Relaxed point defects in Li2TaNbO6 (R3)

Each is one defect in a periodic cell, named by the atoms that it adds and removes. Nearby atoms may have rearranged, and its site needn't be the most stable one. Unless it was free, the lattice is the bulk crystal's, which may come from another functional.

One interstitial Be atom (BeLi16Nb8O48Ta8, charge +1, atomic moments summing to 0.9 μB), loosely relaxed in HSE06:
81
Lattice="-5.1363 -8.8963 0 -10.2726 0 0 -5.1363 -2.9654 -9.2268" pbc="T T T"
Li -12.866 -7.38 -9.195
Li -7.701 -7.384 -9.205
Li -5.137 -2.977 -9.169
Ta -17.991 -10.374 -8.634
Ta -12.848 -10.331 -8.525
Ta -15.4 -5.934 -8.501
Ta -10.297 -5.94 -8.501
O -16.408 -10.593 -7.557
O -11.235 -10.57 -7.563
O -13.561 -8.873 -7.605
O -11.228 -7.275 -7.606
O -16.417 -7.246 -7.592
O -13.762 -6.134 -7.6
O -8.627 -6.139 -7.596
O -10.935 -4.407 -7.562
O -5.762 -4.389 -7.587
O -8.72 -2.81 -7.587
O -8.325 -8.909 -7.547
O -13.818 -2.751 -7.544
Li -15.452 -8.886 -6.958
Li -12.856 -4.473 -6.999
Li -10.266 -8.903 -6.922
Li -7.676 -4.462 -6.948
Nb -12.822 -7.489 -6.262
Nb -10.188 -2.95 -6.253
Nb -7.714 -7.383 -6.206
Nb -5.163 -2.964 -6.197
Li -18.048 -10.295 -6.055
O -14.774 -10.33 -5.28
O -9.609 -10.321 -5.294
O -17.016 -8.768 -5.288
O -9.352 -7.629 -5.271
O -7.067 -5.861 -5.27
O -12.152 -5.781 -5.288
O -9.289 -4.286 -5.253
O -6.81 -3.172 -5.27
O -11.829 -8.744 -5.243
O -14.573 -7.588 -5.223
O -14.423 -4.271 -5.227
O -11.944 -2.981 -5.175
Li -12.837 -10.358 -4.564
Li -10.274 -5.951 -4.605
Li -5.182 -5.91 -4.598
Ta -15.374 -8.777 -3.97
Ta -12.844 -4.636 -3.96
Ta -10.242 -8.905 -3.892
Ta -7.714 -4.442 -3.899
Be -12.231 -2.16 -3.907
O -3.066 -2.86 -3.058
O -13.796 -9.107 -2.976
O -10.912 -7.372 -2.987
O -13.854 -5.821 -2.953
O -8.702 -5.766 -2.972
O -11.21 -4.652 -2.964
O -6.061 -4.644 -2.975
O -8.36 -2.922 -2.971
O -11.293 -1.354 -3.025
O -6.128 -1.335 -2.985
O -8.649 -9.079 -2.893
O -5.836 -7.367 -2.938
Li -12.818 -7.467 -2.382
Li -5.074 -2.959 -2.388
Li -7.728 -7.411 -2.343
Li -10.254 -2.975 -2.246
Nb -10.265 -5.922 -1.609
Nb -5.181 -5.912 -1.583
Nb -7.713 -1.503 -1.609
Nb -2.589 -1.428 -1.499
O -12.197 -8.834 -0.697
O -9.286 -7.257 -0.652
O -11.942 -6.124 -0.682
O -9.641 -4.389 -0.664
O -4.495 -4.38 -0.68
O -9.353 -1.695 -0.66
O -7.024 -8.82 -0.629
O -14.453 -7.258 -0.646
O -6.82 -6.111 -0.641
O -11.842 -2.782 -0.636
O -6.712 -2.793 -0.638
O -4.238 -1.676 -0.649
Li -10.301 -8.89 0.001

One interstitial Cl atom (ClLi16Nb8O48Ta8, charge -1), loosely relaxed in r2SCAN:
81
Lattice="-5.1363 -8.8963 0 -10.2726 0 0 -5.1363 -2.9654 -9.2268" pbc="T T T"
Li -10.288 -11.848 -9.212
Li -10.248 -3.031 -9.219
Li -17.62 -7.516 -8.881
Ta -17.943 -10.395 -8.569
Ta -12.868 -10.385 -8.621
Ta -15.341 -5.878 -8.54
Ta -10.265 -5.941 -8.548
O -11.178 -10.548 -7.715
O -13.389 -8.795 -7.692
O -8.298 -8.828 -7.656
O -8.568 -6.153 -7.678
O -10.94 -4.381 -7.657
O -8.698 -2.83 -7.659
O -16.321 -10.567 -7.596
O -16.322 -7.225 -7.59
O -13.729 -6.064 -7.585
O -5.79 -4.373 -7.632
O -13.825 -2.803 -7.629
Li -10.287 -8.779 -7.522
O -11.18 -7.012 -7.189
Li -15.338 -8.868 -6.965
Li -7.697 -4.438 -7.016
Li -12.827 -4.43 -6.855
Nb -5.146 -2.886 -6.252
Nb -12.805 -7.392 -6.205
Nb -7.71 -7.399 -6.188
Nb -10.282 -2.988 -6.236
O -14.586 -7.682 -5.397
O -14.741 -10.346 -5.313
O -9.627 -10.249 -5.344
O -17.024 -8.79 -5.313
O -9.343 -7.538 -5.254
O -6.994 -5.859 -5.301
O -9.246 -4.331 -5.321
O -14.44 -4.227 -5.31
O -11.914 -3.242 -5.317
O -6.811 -3.128 -5.317
O -11.908 -8.752 -5.214
O -12.301 -5.827 -5.199
Li -15.338 -5.953 -4.778
Li -12.831 -1.544 -4.703
Li -12.857 -10.368 -4.586
Li -10.357 -5.874 -4.614
Ta -15.397 -8.881 -3.985
Ta -10.273 -8.855 -3.954
Ta -7.698 -4.422 -3.956
Ta -12.946 -4.469 -3.849
O -14.023 -6.014 -3.314
O -3.238 -2.683 -3.307
O -13.769 -9.076 -3.029
O -8.657 -9.011 -2.967
O -5.882 -7.438 -3.017
O -10.958 -7.336 -3.029
O -8.692 -5.765 -3.039
O -11.219 -4.643 -3.015
O -6.071 -4.577 -2.952
O -8.37 -2.905 -3.023
O -11.241 -1.351 -3.042
O -6.125 -1.31 -3.017
Li -5.109 -2.838 -2.492
Li -12.877 -7.425 -2.44
Li -7.736 -7.404 -2.389
Li -10.279 -2.963 -2.337
Nb -5.199 -5.999 -1.678
Nb -2.529 -1.489 -1.694
Nb -10.235 -5.918 -1.637
Nb -7.694 -1.456 -1.625
Cl -3.384 -4.41 -1.441
O -6.992 -6.362 -0.924
O -7.062 -8.922 -0.674
O -12.146 -8.817 -0.708
O -14.375 -7.273 -0.734
O -9.344 -7.323 -0.68
O -9.573 -4.374 -0.703
O -11.727 -2.753 -0.714
O -4.233 -1.789 -0.74
O -9.346 -1.622 -0.684
O -11.825 -6.166 -0.624
O -6.741 -2.763 -0.65
O -5.378 -4.813 -0.062
Li -7.565 -4.556 -0.146

One interstitial Cl atom (ClLi16Nb8O48Ta8, charge +1), loosely relaxed in r2SCAN:
81
Lattice="-5.1363 -8.8963 0 -10.2726 0 0 -5.1363 -2.9654 -9.2268" pbc="T T T"
Li -17.962 -7.459 -9.194
Li -15.387 -2.996 -9.127
Li -10.228 -2.957 -9.106
Ta -17.958 -10.412 -8.554
Ta -12.822 -10.384 -8.542
Ta -15.412 -5.971 -8.545
Ta -10.247 -5.965 -8.537
O -11.291 -7.29 -7.664
O -13.734 -6.142 -7.675
O -16.295 -10.593 -7.629
O -11.18 -10.604 -7.606
O -13.527 -8.87 -7.632
O -8.343 -8.898 -7.621
O -16.389 -7.317 -7.621
O -8.601 -6.157 -7.6
O -10.905 -4.425 -7.641
O -5.809 -4.438 -7.644
O -13.828 -2.844 -7.647
O -8.676 -2.837 -7.645
Li -15.415 -8.93 -6.954
Li -10.265 -8.918 -6.994
Li -12.832 -4.459 -6.995
Li -7.698 -4.473 -6.994
Nb -12.858 -7.456 -6.294
Nb -7.688 -7.431 -6.239
Nb -10.271 -2.962 -6.242
Nb -5.111 -3.007 -6.229
O -14.317 -4.435 -5.497
O -11.828 -8.762 -5.387
O -11.915 -3.231 -5.359
O -9.595 -10.35 -5.312
O -14.73 -10.338 -5.3
O -16.992 -8.808 -5.3
O -14.522 -7.628 -5.342
O -9.375 -7.617 -5.335
O -12.122 -5.918 -5.321
O -7.041 -5.906 -5.302
O -9.275 -4.354 -5.326
O -6.779 -3.22 -5.302
Li -12.822 -1.557 -4.722
Li -12.798 -10.378 -4.625
Li -15.442 -6.001 -4.641
Li -10.259 -5.97 -4.608
Ta -15.422 -8.874 -3.961
Ta -10.27 -8.851 -4
Ta -12.821 -4.627 -4.025
Ta -7.809 -4.454 -3.992
O -2.988 -2.773 -3.198
O -10.92 -7.329 -3.056
Cl -4.684 -3.475 -3.107
O -6.312 -1.162 -3.121
O -13.808 -9.049 -2.977
O -5.834 -7.376 -3.03
O -13.788 -5.934 -3.033
O -8.707 -5.811 -3.026
O -11.216 -4.668 -3.028
O -6.141 -4.719 -2.984
O -8.394 -2.934 -3.016
O -11.214 -1.34 -2.987
O -8.731 -9.139 -2.908
Li -10.31 -3.034 -2.358
Li -12.773 -7.476 -2.345
Li -7.724 -7.401 -2.335
Li -5.268 -1.846 -1.837
Nb -10.273 -5.962 -1.609
Nb -5.094 -6.014 -1.559
Nb -7.816 -1.45 -1.642
Nb -2.42 -1.439 -1.59
O -6.615 -2.72 -0.756
O -12.149 -8.861 -0.707
O -6.955 -8.805 -0.691
O -14.409 -7.37 -0.671
O -9.254 -7.296 -0.693
O -11.945 -6.161 -0.706
O -6.795 -6.149 -0.693
O -9.6 -4.4 -0.722
O -11.823 -2.888 -0.708
O -9.421 -1.681 -0.683
O -4.451 -4.545 -0.551
O -4.067 -1.708 -0.583
Li -7.662 -4.407 -0.092

One interstitial Cl atom (ClLi16Nb8O48Ta8, charge +3), loosely relaxed in r2SCAN:
81
Lattice="-5.1363 -8.8963 0 -10.2726 0 0 -5.1363 -2.9654 -9.2268" pbc="T T T"
Li -15.398 -3.055 -9.131
Li -13.021 -7.639 -8.717
Ta -12.799 -10.464 -8.497
Ta -17.956 -10.364 -8.521
Ta -15.372 -5.951 -8.55
Ta -10.182 -5.956 -8.481
O -10.961 -4.418 -7.699
O -11.151 -10.611 -7.561
O -16.274 -10.523 -7.632
O -8.35 -8.85 -7.622
O -16.403 -7.254 -7.599
O -11.302 -7.266 -7.647
O -13.732 -6.187 -7.604
O -8.573 -6.088 -7.568
O -5.701 -4.401 -7.648
O -8.69 -2.909 -7.581
O -13.762 -2.836 -7.581
O -13.458 -8.954 -7.542
Li -7.579 -4.43 -7.124
Li -10.279 -8.9 -6.968
Li -15.345 -8.842 -6.986
Li -12.819 -4.512 -6.994
Nb -10.341 -2.877 -6.33
Nb -7.681 -7.384 -6.213
Nb -5.042 -2.976 -6.217
Nb -12.812 -7.429 -6.148
O -14.542 -7.636 -5.357
O -14.783 -10.327 -5.314
O -9.569 -10.34 -5.252
O -17.01 -8.791 -5.294
O -11.8 -8.772 -5.274
O -9.353 -7.612 -5.31
O -9.416 -4.395 -5.345
O -14.41 -4.348 -5.259
O -11.943 -3.198 -5.326
O -6.781 -3.238 -5.35
O -12.174 -5.899 -5.241
O -7.027 -5.866 -5.232
Li -12.803 -10.41 -4.812
Li -15.36 -5.982 -4.694
Li -10.353 -6.012 -4.572
Li -12.841 -1.53 -4.56
Ta -7.963 -4.345 -4.198
Ta -15.522 -8.857 -4.006
Ta -10.196 -8.896 -3.928
Ta -12.803 -4.424 -3.924
O -8.422 -2.721 -3.284
O -13.769 -8.835 -3.061
O -5.803 -7.3 -3.064
O -8.585 -9.086 -2.953
O -10.849 -7.335 -3.025
O -13.891 -5.742 -2.99
O -11.187 -4.65 -2.967
O -3.197 -2.896 -3.035
O -11.232 -1.313 -2.989
O -6.135 -1.29 -2.998
O -8.618 -5.665 -2.93
O -6.206 -4.409 -2.699
Li -12.71 -7.225 -2.429
Li -10.271 -2.946 -2.368
Li -4.99 -2.753 -2.376
Li -7.674 -7.371 -2.317
Nb -7.844 -1.151 -1.849
Nb -10.226 -5.973 -1.586
Nb -2.519 -1.523 -1.589
Nb -5.003 -6.089 -1.545
Cl -7.239 -4.089 -1.491
O -6.708 -2.759 -0.816
O -9.306 -1.737 -0.766
O -12.128 -8.841 -0.694
O -14.352 -7.43 -0.651
O -9.236 -7.31 -0.661
O -6.693 -6.433 -0.685
O -11.94 -6.167 -0.711
O -11.788 -2.886 -0.694
O -4.24 -1.798 -0.719
O -7.018 -8.983 -0.565
O -9.552 -4.46 -0.596
O -4.518 -4.489 -0.601
Li -5.099 -0.09 -0.095
Li -12.777 -4.489 -0.005

One interstitial Cl atom (ClLi16Nb8O48Ta8, charge +5), loosely relaxed in r2SCAN:
81
Lattice="-5.1363 -8.8963 0 -10.2726 0 0 -5.1363 -2.9654 -9.2268" pbc="T T T"
Li -12.842 -7.418 -8.871
Ta -17.976 -10.374 -8.515
Ta -12.852 -10.356 -8.529
Ta -15.388 -5.932 -8.534
Ta -10.289 -5.94 -8.527
Li -7.702 -4.45 -7.92
O -11.183 -10.573 -7.631
O -16.328 -10.485 -7.557
O -8.44 -8.891 -7.565
O -13.491 -8.837 -7.6
O -16.404 -7.275 -7.639
O -11.286 -7.275 -7.607
O -8.623 -6.153 -7.626
O -13.747 -6.141 -7.595
O -10.941 -4.395 -7.636
O -5.764 -4.387 -7.631
O -13.756 -2.864 -7.568
O -8.726 -2.806 -7.634
Li -10.369 -8.898 -6.947
Li -15.358 -8.81 -6.938
Li -12.792 -4.527 -6.937
Nb -7.735 -7.53 -6.314
Nb -10.351 -2.874 -6.309
Nb -5.011 -2.929 -6.32
Nb -12.834 -7.405 -6.204
O -6.854 -5.923 -5.356
O -6.845 -2.984 -5.357
O -9.598 -10.286 -5.302
O -16.951 -8.778 -5.299
O -11.766 -8.681 -5.256
O -14.474 -7.721 -5.265
O -12.274 -5.85 -5.254
O -9.396 -4.435 -5.345
O -11.969 -3.181 -5.306
O -14.718 -10.433 -5.227
O -9.283 -7.532 -5.221
O -14.512 -4.272 -5.227
Li -12.811 -10.191 -4.681
Li -15.253 -6.05 -4.69
Li -10.441 -5.995 -4.673
Ta -7.694 -4.449 -4.672
Li -2.564 -1.485 -4.586
Ta -15.459 -8.933 -3.927
Ta -10.215 -8.919 -3.93
Ta -12.856 -4.377 -3.928
O -13.739 -9.188 -3.005
O -8.577 -9.059 -2.991
O -5.763 -7.393 -2.977
O -10.852 -7.296 -3.011
O -13.944 -5.753 -3.02
O -11.231 -4.661 -2.968
O -3.281 -2.894 -2.998
O -11.269 -1.397 -3.006
O -6.132 -1.298 -2.981
Li -12.844 -7.412 -2.868
O -8.444 -5.579 -2.828
O -6.365 -4.518 -2.83
O -8.322 -3.25 -2.833
Li -7.623 -7.494 -2.245
Li -10.385 -2.993 -2.247
Li -5.106 -2.855 -2.244
Cl -7.714 -4.449 -2.003
Nb -2.563 -1.475 -1.645
Nb -4.991 -6.063 -1.536
Nb -10.47 -5.987 -1.537
Nb -7.653 -1.288 -1.539
O -9.301 -7.22 -0.674
O -6.801 -6.126 -0.738
O -9.598 -4.402 -0.736
O -4.506 -4.444 -0.678
O -6.71 -2.821 -0.725
O -9.306 -1.692 -0.684
O -4.201 -1.728 -0.656
O -12.059 -8.758 -0.607
O -7.087 -8.847 -0.65
O -14.401 -7.411 -0.6
O -12.067 -6.06 -0.603
O -11.82 -2.778 -0.647
Li -2.598 -4.328 -0.012
Li -0.081 -0.081 -0.018
Li -5.021 -0.038 -0.015

One interstitial Cl atom (ClLi16Nb8O48Ta8, atomic moments summing to 0.9 μB), loosely relaxed in r2SCAN:
81
Lattice="-5.1363 -8.8963 0 -10.2726 0 0 -5.1363 -2.9654 -9.2268" pbc="T T T"
Li -10.245 -2.97 -9.219
O -15.527 -7.946 -9.126
Li -12.377 -7.57 -8.94
Ta -17.98 -10.381 -8.596
Ta -12.795 -10.403 -8.581
Ta -15.362 -5.908 -8.561
Ta -10.208 -5.868 -8.544
O -16.306 -10.522 -7.684
O -8.299 -8.812 -7.671
O -10.931 -4.361 -7.652
O -5.769 -4.389 -7.654
O -8.694 -2.811 -7.669
O -11.154 -10.581 -7.634
O -13.378 -8.847 -7.648
O -11.176 -7.23 -7.59
O -13.714 -6.134 -7.626
O -8.6 -6.07 -7.598
O -13.804 -2.821 -7.645
Li -15.358 -8.793 -7.254
O -16.403 -7.003 -7.321
Li -10.221 -8.876 -6.967
Li -12.814 -4.44 -6.989
Li -7.671 -4.44 -6.944
Nb -5.115 -2.978 -6.256
Nb -10.264 -2.904 -6.262
Nb -12.805 -7.402 -6.2
Nb -7.681 -7.416 -6.222
O -9.276 -4.255 -5.352
O -6.775 -3.2 -5.355
O -14.721 -10.284 -5.337
O -9.575 -10.33 -5.323
O -16.997 -8.767 -5.276
O -11.838 -8.781 -5.309
O -14.483 -7.583 -5.319
O -9.414 -7.626 -5.333
O -12.119 -5.868 -5.291
O -14.374 -4.32 -5.327
O -11.92 -3.151 -5.312
O -7.086 -5.854 -5.239
Li -10.199 -5.924 -4.713
Li -5.15 -5.917 -4.639
Li -12.81 -1.487 -4.596
Li -7.679 -1.516 -4.632
Ta -15.387 -8.864 -3.974
Ta -10.224 -8.918 -3.988
Ta -7.726 -4.466 -3.965
Ta -12.827 -4.433 -3.959
O -8.786 -5.869 -3.203
O -8.349 -2.798 -3.192
O -5.795 -7.349 -3.053
O -13.845 -5.778 -3.061
O -11.249 -1.324 -3.055
O -8.598 -9.087 -3.016
O -13.753 -9.042 -3.011
O -10.979 -7.44 -3.007
O -11.196 -4.625 -2.961
O -6.098 -4.624 -2.982
O -3.217 -2.92 -3.025
O -6.095 -1.347 -3.043
Li -10.273 -2.889 -2.584
Li -12.883 -7.407 -2.377
Li -7.704 -7.392 -2.412
Li -5.135 -2.965 -2.327
Nb -10.364 -6.067 -1.691
Nb -7.656 -1.452 -1.658
Nb -5.094 -5.929 -1.645
Nb -2.51 -1.479 -1.637
Cl -8.792 -4.278 -1.154
O -12.133 -6.272 -0.898
O -9.221 -7.297 -0.769
O -12.135 -8.86 -0.692
O -6.983 -8.862 -0.697
O -14.45 -7.314 -0.693
O -6.741 -6.189 -0.705
O -4.459 -4.391 -0.694
O -11.759 -2.838 -0.731
O -6.616 -2.765 -0.708
O -4.166 -1.67 -0.697
O -9.324 -1.632 -0.681
Li -12.802 -4.491 -0.113
Li -10.24 -0.012 0.001

One interstitial Cl atom (ClLi16Nb8O48Ta8, charge +2, atomic moments summing to 0.9 μB), loosely relaxed in r2SCAN:
81
Lattice="-5.1363 -8.8963 0 -10.2726 0 0 -5.1363 -2.9654 -9.2268" pbc="T T T"
Li -15.355 -2.988 -9.193
Li -10.259 -3.007 -8.782
Ta -17.96 -10.44 -8.574
Ta -15.398 -5.956 -8.575
Ta -10.256 -5.963 -8.592
Ta -12.839 -10.438 -8.55
O -13.549 -8.89 -7.665
O -8.334 -8.915 -7.661
O -16.368 -7.339 -7.665
O -11.272 -7.294 -7.674
O -8.591 -6.174 -7.682
O -13.833 -2.891 -7.674
O -16.327 -10.653 -7.588
O -11.2 -10.627 -7.621
O -13.754 -6.145 -7.63
O -10.899 -4.455 -7.59
O -5.798 -4.455 -7.626
O -8.688 -2.845 -7.586
Li -10.251 -8.933 -7.162
Li -12.82 -4.485 -7.076
Li -15.441 -8.993 -6.95
Li -7.72 -4.498 -6.97
Nb -12.892 -7.516 -6.343
Nb -7.619 -7.437 -6.326
Nb -10.288 -3.015 -6.155
Nb -5.119 -3.034 -6.248
O -9.552 -10.336 -5.403
O -11.839 -8.827 -5.398
O -9.361 -7.586 -5.395
O -7.041 -5.914 -5.359
O -14.728 -10.376 -5.28
O -16.959 -8.79 -5.333
O -14.492 -7.666 -5.312
O -12.096 -5.991 -5.338
O -14.36 -4.376 -5.323
O -9.268 -4.382 -5.298
O -6.768 -3.227 -5.292
O -11.947 -3.215 -5.245
Li -12.782 -1.503 -4.657
Li -10.192 -5.976 -4.63
Li -5.167 -5.989 -4.571
Li -7.696 -1.526 -4.603
Ta -10.222 -8.826 -4.211
Ta -12.758 -4.729 -4.081
Ta -7.729 -4.517 -3.965
Ta -15.412 -8.937 -3.934
O -6.212 -1.233 -3.089
O -8.709 -9.196 -3.012
O -13.776 -9.135 -2.995
O -10.888 -7.466 -3.03
O -5.811 -7.461 -2.989
O -13.837 -5.868 -3.037
O -8.721 -5.859 -3.037
O -6.119 -4.891 -3.038
O -11.191 -4.709 -3.011
O -3.217 -3.084 -2.953
O -8.328 -2.981 -3.004
Cl -4.858 -2.823 -2.995
O -11.329 -1.397 -3.046
Li -7.696 -7.431 -2.405
Li -10.292 -3.015 -2.398
Li -12.828 -7.489 -2.348
Li -10.262 -8.955 -1.64
Nb -10.246 -5.963 -1.615
Nb -5.133 -5.994 -1.586
Nb -7.734 -1.544 -1.612
Nb -2.493 -1.45 -1.561
O -12.064 -8.904 -0.717
O -6.966 -8.851 -0.676
O -14.377 -7.358 -0.707
O -9.306 -7.419 -0.717
O -11.917 -6.199 -0.72
O -6.813 -6.187 -0.683
O -4.465 -4.476 -0.666
O -9.581 -4.44 -0.697
O -11.836 -2.875 -0.708
O -6.722 -2.831 -0.664
O -9.403 -1.709 -0.704
O -4.189 -1.565 -0.628
Li -12.839 -4.513 -0.056
Li -7.657 -4.487 -0.073

One interstitial Cl atom (ClLi16Nb8O48Ta8, charge +4, atomic moments summing to 0.9 μB), loosely relaxed in r2SCAN:
81
Lattice="-5.1363 -8.8963 0 -10.2726 0 0 -5.1363 -2.9654 -9.2268" pbc="T T T"
Li -10.188 -2.969 -9.157
Li -12.642 -7.448 -8.755
Ta -12.846 -10.344 -8.553
Ta -17.985 -10.372 -8.531
Ta -10.242 -5.895 -8.512
Ta -15.413 -5.848 -8.493
O -16.373 -7.295 -7.719
O -8.744 -2.768 -7.66
O -11.193 -10.594 -7.623
O -16.352 -10.523 -7.572
O -8.44 -8.856 -7.618
O -13.459 -8.821 -7.605
O -11.225 -7.226 -7.568
O -13.746 -6.158 -7.619
O -8.57 -6.11 -7.602
O -10.914 -4.377 -7.594
O -5.831 -4.392 -7.583
O -13.827 -2.831 -7.629
Li -7.773 -4.385 -7.281
Li -10.374 -8.894 -6.998
Li -15.356 -8.85 -6.995
Li -12.807 -4.483 -6.957
Nb -7.738 -7.537 -6.34
Nb -5.081 -2.951 -6.267
Nb -12.823 -7.394 -6.156
Nb -10.297 -2.903 -6.238
O -6.839 -5.95 -5.395
O -9.217 -4.315 -5.354
O -14.709 -10.347 -5.263
O -9.552 -10.32 -5.308
O -16.945 -8.765 -5.33
O -11.774 -8.774 -5.337
O -14.473 -7.645 -5.255
O -9.304 -7.591 -5.257
O -12.182 -5.85 -5.268
O -14.417 -4.295 -5.303
O -11.934 -3.163 -5.276
O -6.797 -3.117 -5.277
Li -10.284 -5.895 -4.79
Li -12.813 -10.3 -4.727
Li -15.249 -6.003 -4.61
Li -12.791 -1.495 -4.567
Ta -7.566 -4.629 -4.356
Ta -10.233 -9.014 -3.99
Ta -15.456 -8.899 -3.937
Ta -12.851 -4.394 -3.922
O -8.74 -5.895 -3.194
O -11.091 -7.469 -3.052
O -13.769 -9.185 -2.991
O -8.644 -9.084 -2.978
O -5.78 -7.382 -2.987
O -13.911 -5.74 -3.037
O -11.207 -4.672 -2.967
O -3.246 -2.904 -2.984
O -6.166 -1.375 -3.038
O -11.307 -1.345 -3.039
O -6.217 -4.616 -2.936
O -8.459 -3.194 -2.756
Li -13.058 -7.413 -2.484
Li -7.687 -7.458 -2.351
Li -10.494 -2.944 -2.357
Li -5.159 -2.957 -2.302
Nb -10.492 -6.209 -1.79
Cl -8.13 -4.342 -1.691
Nb -5.113 -5.904 -1.604
Nb -2.556 -1.455 -1.597
Nb -7.645 -1.296 -1.558
O -9.469 -4.447 -0.839
O -7.039 -8.808 -0.69
O -12.073 -8.728 -0.662
O -14.376 -7.275 -0.705
O -9.281 -7.223 -0.737
O -11.97 -6.075 -0.66
O -6.812 -6.078 -0.659
O -4.479 -4.376 -0.676
O -11.729 -2.808 -0.722
O -6.63 -2.684 -0.65
O -9.285 -1.693 -0.64
O -4.178 -1.667 -0.636
Li -12.795 -4.367 -0.087
Li -5.154 -8.848 -0.038

One interstitial Cl atom (ClLi16Nb8O48Ta8, charge +5), loosely relaxed in HSE06:
81
Lattice="-5.1363 -8.8963 0 -10.2726 0 0 -5.1363 -2.9654 -9.2268" pbc="T T T"
Li -12.842 -7.416 -8.876
Ta -17.975 -10.378 -8.5
Ta -12.848 -10.354 -8.534
Ta -15.389 -5.935 -8.538
Ta -10.292 -5.938 -8.532
Li -7.702 -4.448 -7.949
O -11.191 -10.582 -7.631
O -13.472 -8.841 -7.59
O -16.412 -7.26 -7.638
O -11.295 -7.254 -7.598
O -13.763 -6.156 -7.584
O -8.63 -6.168 -7.635
O -10.93 -4.399 -7.635
O -5.75 -4.385 -7.638
O -13.759 -2.851 -7.551
O -8.737 -2.792 -7.64
O -16.337 -10.49 -7.54
O -8.431 -8.9 -7.547
Li -10.381 -8.894 -6.959
Li -15.352 -8.798 -6.951
Li -12.788 -4.534 -6.95
Nb -7.733 -7.536 -6.312
Nb -10.356 -2.875 -6.305
Nb -5.012 -2.925 -6.313
Nb -12.835 -7.405 -6.203
O -6.862 -5.916 -5.365
O -9.389 -4.436 -5.359
O -6.848 -2.989 -5.364
O -9.623 -10.295 -5.297
O -16.945 -8.752 -5.297
O -11.761 -8.658 -5.252
O -14.458 -7.737 -5.261
O -11.948 -3.199 -5.301
O -14.736 -10.446 -5.217
O -9.268 -7.542 -5.221
O -12.299 -5.859 -5.247
O -14.512 -4.252 -5.222
Li -12.812 -10.175 -4.699
Li -15.24 -6.056 -4.707
Li -10.454 -6.004 -4.692
Ta -7.696 -4.449 -4.682
Li -2.562 -1.484 -4.592
Ta -15.451 -8.935 -3.92
Ta -10.214 -8.909 -3.925
Ta -12.862 -4.384 -3.921
O -13.747 -9.198 -2.999
O -8.59 -9.076 -2.98
O -5.741 -7.395 -2.972
O -10.831 -7.297 -3.005
O -13.949 -5.738 -3.013
O -11.243 -4.68 -2.967
O -3.26 -2.897 -2.987
O -11.275 -1.376 -2.993
O -6.145 -1.275 -2.981
Li -12.84 -7.41 -2.928
O -8.427 -5.566 -2.82
O -6.38 -4.517 -2.825
O -8.313 -3.271 -2.824
Li -7.609 -7.515 -2.245
Li -10.409 -2.994 -2.249
Li -5.092 -2.827 -2.247
Cl -7.708 -4.451 -2.04
Nb -2.564 -1.476 -1.644
Nb -4.991 -6.071 -1.527
Nb -10.472 -5.983 -1.526
Nb -7.647 -1.286 -1.53
O -9.304 -7.197 -0.67
O -6.789 -6.147 -0.742
O -4.526 -4.459 -0.672
O -9.625 -4.401 -0.736
O -6.699 -2.804 -0.735
O -9.287 -1.701 -0.683
O -4.187 -1.737 -0.65
O -7.104 -8.859 -0.641
O -12.071 -8.769 -0.589
O -14.401 -7.398 -0.585
O -12.053 -6.069 -0.586
O -11.821 -2.76 -0.643
Li -2.601 -4.323 -0.026
Li -0.084 -0.089 -0.03
Li -5.013 -0.036 -0.028

One interstitial Cl atom (ClLi16Nb8O48Ta8, charge +4, atomic moments summing to 0.9 μB), loosely relaxed in HSE06:
81
Lattice="-5.1363 -8.8963 0 -10.2726 0 0 -5.1363 -2.9654 -9.2268" pbc="T T T"
Li -10.185 -2.972 -9.159
Li -12.621 -7.445 -8.769
Ta -17.983 -10.365 -8.532
Ta -12.841 -10.345 -8.547
Ta -10.241 -5.892 -8.513
Ta -15.42 -5.841 -8.486
O -16.38 -7.275 -7.715
O -8.75 -2.755 -7.654
O -11.202 -10.603 -7.617
O -16.372 -10.538 -7.556
O -8.421 -8.86 -7.595
O -13.445 -8.82 -7.609
O -11.231 -7.21 -7.563
O -13.758 -6.167 -7.618
O -8.582 -6.126 -7.598
O -10.892 -4.382 -7.585
O -5.819 -4.389 -7.579
O -13.832 -2.826 -7.628
Li -7.778 -4.387 -7.331
Li -10.376 -8.886 -7.019
Li -15.357 -8.843 -7.011
Li -12.792 -4.487 -6.97
Nb -7.74 -7.529 -6.327
Nb -5.057 -2.946 -6.281
Nb -12.823 -7.392 -6.164
Nb -10.287 -2.908 -6.232
O -6.846 -5.938 -5.4
O -14.726 -10.351 -5.262
O -9.565 -10.326 -5.305
O -16.941 -8.736 -5.325
O -11.765 -8.745 -5.338
O -14.451 -7.665 -5.254
O -12.205 -5.856 -5.271
O -14.417 -4.273 -5.297
O -9.21 -4.294 -5.333
O -11.907 -3.185 -5.268
O -6.778 -3.096 -5.28
O -9.287 -7.592 -5.239
Li -10.291 -5.885 -4.813
Li -12.819 -10.268 -4.745
Li -15.238 -6.016 -4.618
Li -12.779 -1.495 -4.575
Ta -7.528 -4.592 -4.374
Ta -10.239 -9.016 -3.993
Ta -15.446 -8.901 -3.935
Ta -12.854 -4.403 -3.919
O -8.723 -5.893 -3.168
O -13.783 -9.212 -2.984
O -8.661 -9.096 -2.967
O -11.078 -7.478 -3.04
O -5.753 -7.387 -2.983
O -13.912 -5.734 -3.034
O -11.216 -4.698 -2.966
O -3.224 -2.911 -2.978
O -6.179 -1.361 -3.04
O -11.318 -1.328 -3.036
O -6.225 -4.64 -2.938
O -8.462 -3.235 -2.725
Li -13.076 -7.428 -2.51
Li -7.669 -7.47 -2.358
Li -10.519 -2.938 -2.382
Li -5.159 -2.96 -2.317
Nb -10.515 -6.222 -1.778
Cl -8.19 -4.367 -1.693
Nb -5.116 -5.903 -1.601
Nb -2.559 -1.454 -1.599
Nb -7.636 -1.307 -1.542
O -9.5 -4.449 -0.867
O -7.062 -8.816 -0.686
O -12.091 -8.735 -0.654
O -14.378 -7.252 -0.694
O -9.293 -7.199 -0.724
O -6.789 -6.117 -0.658
O -4.501 -4.381 -0.676
O -11.726 -2.788 -0.723
O -6.618 -2.664 -0.651
O -11.973 -6.078 -0.646
O -9.267 -1.705 -0.632
O -4.155 -1.682 -0.625
Li -5.159 -8.843 -0.068
Li -12.802 -4.35 -0.086
